Relaxed structures: KTaO3/La0.5Bi0.5AlO3 on NaTaO3(001)

Each layer is strained to the substrate's lattice, and an alloy is one ordered cell. In a superlattice, the layers' middles were held while the interfaces relaxed.

A superlattice of the two layers (Al13Bi6K11La7O72Ta11), relaxed in r2SCAN:
120
Lattice="5.49 0 0 0 5.49 0 0 -0.0001 46.4136" pbc="T T T"
O 4.064 1.372 0.037
O 4.064 4.118 0.037
Ta 5.427 0 0.132
Al 2.798 2.745 0.122
O 0.054 0 2.039
K 2.733 0 2.031
K 0.001 2.745 2.006
O 2.706 2.745 2.023
O 4.122 1.367 4.023
Ta 2.742 2.745 3.956
O 4.122 4.122 4.023
Ta 0.002 0 4.107
O 1.368 1.37 4.059
O 1.368 4.121 4.059
K 2.745 0 6.052
O 5.482 0 6.061
K -0.001 2.745 6.052
O 2.753 2.745 6.066
Ta 0 0 8.063
O 1.372 1.373 8.063
O 4.117 1.372 8.063
Ta 2.745 2.745 8.063
O 1.373 4.118 8.063
O 4.118 4.117 8.063
O 0 0 10.079
K 2.745 0 10.079
K 0 2.745 10.079
O 2.745 2.745 10.079
Ta 0 0 12.095
O 1.372 1.373 12.095
O 4.117 1.372 12.095
Ta 2.745 2.745 12.095
O 1.373 4.118 12.095
O 4.118 4.117 12.095
O 0 0 14.111
K 2.745 0 14.111
K 0 2.745 14.111
O 2.745 2.745 14.111
Ta 0.002 0 16.117
O 1.371 1.373 16.115
O 4.117 1.373 16.138
Ta 2.742 2.745 16.111
O 1.372 4.117 16.115
O 4.118 4.116 16.138
O 0.032 0 18.137
K 2.749 0 18.118
O 2.706 2.745 18.137
K 5.486 2.745 18.129
O 4.106 1.358 20.119
O 4.106 4.132 20.119
Ta 5.488 0 20.16
O 1.408 1.34 20.234
Ta 2.752 2.745 20.15
O 1.409 4.151 20.234
O 5.367 0 22.114
O 2.823 2.745 22.109
K 5.489 2.745 22.248
La 2.776 0 22.374
O 1.466 1.295 23.942
O 1.466 4.195 23.942
Al 2.64 2.745 24.028
Al 0.044 0 24.078
O 4.106 1.339 24.168
O 4.106 4.151 24.168
O 0.198 0 25.928
La 2.65 0 25.924
O 2.739 2.745 25.9
Bi 5.054 2.745 25.865
O 4.107 1.367 27.599
O 4.107 4.123 27.599
Al 5.481 0 27.776
Al 2.765 2.745 27.781
O 1.401 1.36 27.959
O 1.401 4.13 27.959
La 2.827 0 29.633
O 5.248 0 29.637
Bi 0.399 2.745 29.608
O 2.813 2.745 29.64
O 1.391 1.359 31.3
O 1.391 4.131 31.3
Al 0 0 31.497
Al 2.745 2.745 31.497
O 4.099 1.359 31.694
O 4.099 4.131 31.694
O 0.25 0 33.361
La 2.662 0 33.361
O 2.675 2.745 33.361
Bi 5.091 2.745 33.361
O 4.099 1.359 35.029
O 4.099 4.131 35.029
Al 0 0 35.226
Al 2.745 2.745 35.226
O 1.391 1.359 35.423
O 1.391 4.131 35.423
La 2.828 0 37.091
O 5.24 0 37.091
Bi 0.399 2.745 37.091
O 2.815 2.745 37.091
O 1.394 1.359 38.767
O 1.394 4.131 38.767
Al 0 0 38.944
Al 2.747 2.745 38.947
O 4.103 1.361 39.145
O 4.103 4.129 39.145
O 0.234 0 40.801
La 2.66 0 40.814
O 2.7 2.745 40.812
Bi 5.092 2.745 40.795
O 4.099 1.356 42.502
O 4.099 4.133 42.502
Al 0.001 0 42.639
Al 2.757 2.745 42.674
O 1.393 1.356 42.839
O 1.393 4.134 42.839
O 5.318 0 44.498
Bi 0.445 2.745 44.511
O 2.728 2.745 44.547
La 2.816 0 44.556
O 1.39 1.394 46.276
O 1.39 4.097 46.276
